Relaxed structures: Li on CdTe(110)

The contact is strained to fit the semiconductor's face, in one or more orientations, and the learned potential PET-MAD chose the terminations. DFT then relaxed each cell, with the semiconductor's middle held.

A periodic cell with two interfaces (Cd23Li48Te29), relaxed in r2SCAN:
100
Lattice="4.6391 6.5606 0 -4.6391 6.5606 0 -2.0618 -2.9373 43.6577" pbc="T T T"
Cd 0 0 0
Cd 0 6.561 0
Te -2.32 8.201 0
Te 2.32 8.201 0
Cd -2.319 3.28 2.32
Cd 2.32 3.28 2.32
Te 0 4.92 2.32
Te 0 11.481 2.32
Cd 0 0 4.639
Cd 0 6.561 4.639
Te -2.32 8.201 4.639
Te 2.32 8.201 4.639
Cd 2.357 3.376 6.879
Cd -2.447 3.222 6.977
Te -0.074 4.93 7.031
Te 0.009 11.604 7.012
Li -0.107 3.271 9.445
Cd -0.037 6.605 9.378
Te 2.272 8.25 9.406
Te -2.281 8.449 9.363
Li 0.026 9.986 9.411
Cd -4.093 6.18 9.876
Li -2.589 3.317 11.673
Te -0.259 4.949 11.697
Li 1.874 3.097 11.841
Cd -0.713 11.728 12.113
Li -0.853 6.891 13.739
Li 1.624 5.454 13.888
Li -0.694 3.418 14.107
Te 1.635 8.463 14.111
Te -2.998 8.511 14.262
Li -0.601 0.389 14.38
Li -0.666 10.037 14.398
Te -0.537 5.234 16.152
Li -2.842 3.668 16.544
Li 1.616 3.478 16.646
Li -2.533 7.082 16.558
Li 1.163 7.301 16.605
Te -0.656 11.806 16.579
Li -0.661 1.268 17.619
Li -0.563 9.756 18.538
Li -0.591 3.997 18.835
Li 2.367 5.489 18.899
Li -3.816 5.813 18.952
Li -0.727 6.8 19.017
Cd -2.946 8.493 19.117
Li -2.91 1.852 19.497
Li -0.561 1.811 20.577
Li -3.138 4.03 20.961
Li 1.719 3.781 21.067
Li 1.051 6.562 21.388
Li -2.437 6.83 21.449
Li -0.642 8.975 21.534
Li -0.796 -0.61 21.655
Li -0.762 4.431 22.113
Cd -2.37 2.027 22.712
Li 0.584 1.967 23.08
Li 2.166 4.683 23.812
Li -3.977 4.136 23.855
Li -0.079 7.123 23.92
Li -1.324 0.66 25.03
Li -1.044 3.876 24.971
Li -2.2 8.708 25.7
Te -5.52 4.593 26.2
Te -0.797 6.42 26.49
Li -3.872 2.279 26.825
Te -0.074 2.194 27.028
Li 1.204 4.669 27.242
Li -3.491 6.284 27.258
Li -1.429 4.187 28.535
Li -1.775 0.65 28.723
Li -5.395 4.283 28.904
Li -0.764 7.074 29.185
Li 0.854 2.048 29.684
Cd -3.509 2.585 29.78
Te 1.436 4.95 30.04
Te -3.237 5.836 30.019
Cd -1.334 9.051 31.279
Li -0.759 -0.864 31.702
Li 0.75 7.024 31.839
Te -1.566 1.934 32.056
Li 0.588 3.642 32.327
Li -2.514 6.703 32.704
Cd -1.85 9.576 33.969
Te 0.014 5.695 34.144
Li -2.02 0.284 34.335
Te -4.382 5.207 34.322
Cd -2.008 3.605 34.359
Te -2.015 1.931 36.684
Cd -4.244 6.828 36.667
Cd 0.169 6.943 36.745
Te -2.079 8.629 36.694
Cd -2.062 3.623 39.019
Te -4.381 5.264 39.019
Te 0.258 5.264 39.019
Cd -2.062 10.184 39.019
Cd 0.258 0.343 41.338
Te -2.062 1.983 41.338
Cd 0.258 6.904 41.338
Te -2.062 8.544 41.338
